Relaxed structures: Fm-3m ScSe(100) on Fm-3m TaN(100)

5 cells of ScSe(100) on 8 of TaN(100), with [031] along [001]; the film is strained by +1.8% and +1.8% in the plane and −0.3% along its normal. The learned potential PET-MAD placed the film on the substrate, for up to three pairs of terminations. DFT then relaxed up to 6 Å on each side of the interface, with the rest of the substrate held and the rest of the film rigid, and the same atoms of each slab alone.

The interface (48 N, 25 Sc, 25 Se and 48 Ta atoms), relaxed in r2SCAN+rVV10:
146
Lattice="6.2063 6.2063 0 -6.2063 6.2063 0 0 0 38.4" pbc="T T F"
N -0.277 3.003 6.696
N 2.826 3.003 6.696
N -3.381 6.106 6.696
N -0.277 6.106 6.696
N 2.826 6.106 6.696
N 5.929 6.106 6.696
N -0.277 9.209 6.696
N 2.826 9.209 6.696
Ta 1.272 1.448 7.057
Ta -1.831 4.551 7.057
Ta 1.272 4.551 7.057
Ta 4.376 4.551 7.057
Ta -1.831 7.654 7.057
Ta 1.272 7.654 7.057
Ta 4.376 7.654 7.057
Ta 1.272 10.757 7.057
Ta -0.238 3.025 8.982
Ta 2.865 3.025 8.982
Ta -3.341 6.128 8.982
Ta -0.238 6.128 8.982
Ta 2.865 6.128 8.982
Ta 5.969 6.128 8.982
Ta -0.238 9.231 8.982
Ta 2.865 9.231 8.982
N 1.314 1.476 9.233
N -1.789 4.58 9.233
N 1.314 4.58 9.233
N 4.418 4.579 9.233
N -1.789 7.683 9.233
N 1.314 7.683 9.233
N 4.418 7.683 9.233
N 1.314 10.786 9.233
N -0.301 3.011 11.237
N 2.802 3.011 11.237
N -3.404 6.114 11.237
N -0.301 6.114 11.237
N 2.802 6.114 11.237
N 5.905 6.114 11.237
N -0.301 9.217 11.237
N 2.802 9.217 11.237
Ta 1.259 1.462 11.448
Ta -1.844 4.565 11.448
Ta 1.259 4.565 11.448
Ta 4.362 4.565 11.448
Ta -1.844 7.668 11.448
Ta 1.259 7.668 11.448
Ta 4.362 7.668 11.448
Ta 1.259 10.771 11.448
Ta -0.02 3.059 13.415
Ta -0.037 6.068 13.416
Ta -3.132 6.197 13.42
Ta 3.071 6.193 13.416
Ta -3.145 9.191 13.425
Ta 3.06 9.181 13.418
Ta -0.027 9.32 13.414
Ta -0.017 12.328 13.416
N 1.444 7.687 13.608
N -1.637 4.567 13.67
N 1.539 4.576 13.729
N 4.576 4.603 13.67
N -1.55 7.699 13.729
N 4.645 7.688 13.73
N 1.55 10.811 13.725
N 1.481 1.484 13.778
N 2.983 6.17 15.648
N -0.105 3.053 15.711
N -0.082 6.101 15.654
N -3.171 6.198 15.704
N -3.198 9.197 15.705
N 3.014 9.184 15.655
N -0.058 9.306 15.659
N -0.086 12.296 15.71
Ta 1.396 7.691 15.802
Ta -1.695 4.603 15.887
Ta 4.508 4.565 15.884
Ta 4.621 7.671 15.947
Ta 1.514 10.83 15.948
Ta 1.426 1.477 16.04
Ta 1.485 4.55 15.955
Ta -1.597 7.699 15.957
Ta -3.131 3.152 17.84
Ta -0.116 6.056 17.845
Ta 3.147 6.082 17.835
Ta -0.181 9.24 17.846
Ta -0.026 3.067 17.944
Ta -3.17 6.065 17.943
Ta 6.116 6.179 17.942
N 1.5 7.686 17.85
Ta -3.097 9.247 17.939
N -1.592 4.57 18.117
N -1.581 10.803 18.111
N 1.537 4.631 18.204
N -1.604 7.623 18.228
N 4.543 7.749 18.193
N 1.412 10.749 18.183
N -4.693 7.692 18.391
Sc 1.299 10.222 20.248
Sc 1.649 5.155 20.261
Sc -1.054 7.502 20.296
Sc 4.023 7.863 20.253
Sc -4.704 7.69 20.56
Se -0.267 3.461 20.795
Se -2.963 5.685 20.793
Se 5.714 5.938 20.792
Se -2.724 9.458 20.798
Se 1.494 7.693 20.983
Se -2.242 2.698 23.494
Sc 0.199 3.963 23.528
Sc -3.421 5.214 23.529
Se 2.698 5.227 23.495
Sc 5.22 6.403 23.529
Se -0.982 6.492 23.486
Se -4.714 7.694 23.508
Sc -2.242 8.996 23.528
Se 0.283 10.169 23.491
Sc 1.495 7.698 23.586
Sc 1.491 1.493 26.236
Sc -2.233 2.734 26.236
Se 0.25 3.975 26.236
Se -3.474 5.216 26.236
Sc 2.732 5.216 26.236
Sc -0.991 6.458 26.236
Se 5.215 6.458 26.236
Se 1.491 7.699 26.236
Se -2.233 8.94 26.236
Sc 0.25 10.181 26.236
Se -2.234 2.727 28.874
Se 2.731 5.21 28.874
Se -0.993 6.451 28.874
Se -4.717 7.692 28.874
Se 0.248 10.175 28.874
Sc 0.25 3.969 28.992
Sc -3.474 5.21 28.992
Sc 5.215 6.451 28.992
Sc 1.491 7.693 28.992
Sc -2.232 8.934 28.992
Sc -2.235 2.728 31.435
Sc 2.73 5.21 31.435
Sc -0.994 6.451 31.435
Sc -4.718 7.693 31.435
Sc 0.247 10.175 31.435
Se 0.248 3.968 31.764
Se -3.476 5.209 31.764
Se 5.213 6.45 31.764
Se 1.489 7.692 31.764
Se -2.235 8.933 31.764

The strained slab of Fm-3m ScSe(100) alone (25 Sc and 25 Se atoms), relaxed in r2SCAN+rVV10:
50
Lattice="6.2063 6.2063 0 -6.2063 6.2063 0 0 0 25.6" pbc="T T F"
Se 0.087 3.942 7.171
Se -3.636 5.183 7.17
Se 5.052 6.425 7.17
Se 1.329 7.666 7.17
Se -2.395 8.907 7.17
Sc 1.328 1.459 7.585
Sc -2.395 2.701 7.585
Sc 2.57 5.183 7.585
Sc -1.154 6.425 7.585
Sc 0.088 10.148 7.585
Sc 0.088 3.944 9.945
Sc -3.635 5.185 9.945
Sc 5.054 6.426 9.945
Sc 1.33 7.668 9.945
Sc -2.393 8.909 9.945
Se 1.33 1.462 10.156
Se -2.394 2.703 10.156
Se 2.571 5.185 10.156
Se -1.152 6.426 10.156
Se 0.089 10.15 10.156
Sc 1.331 1.466 12.808
Sc -2.393 2.707 12.808
Se 0.09 3.948 12.808
Se -3.634 5.189 12.808
Sc 2.573 5.189 12.808
Sc -1.151 6.431 12.808
Se 5.055 6.431 12.808
Se 1.331 7.672 12.808
Se -2.393 8.913 12.808
Sc 0.09 10.154 12.808
Se 1.33 1.459 15.446
Se -2.394 2.7 15.446
Se 2.571 5.182 15.446
Se -1.153 6.424 15.446
Se 0.088 10.148 15.446
Sc 0.09 3.942 15.564
Sc -3.633 5.183 15.564
Sc 5.055 6.424 15.564
Sc 1.332 7.666 15.564
Sc -2.392 8.907 15.564
Sc 1.329 1.459 18.007
Sc -2.395 2.7 18.007
Sc 2.57 5.183 18.007
Sc -1.154 6.424 18.007
Sc 0.088 10.148 18.007
Se 0.088 3.941 18.335
Se -3.635 5.182 18.335
Se 5.053 6.423 18.335
Se 1.33 7.664 18.335
Se -2.394 8.906 18.335
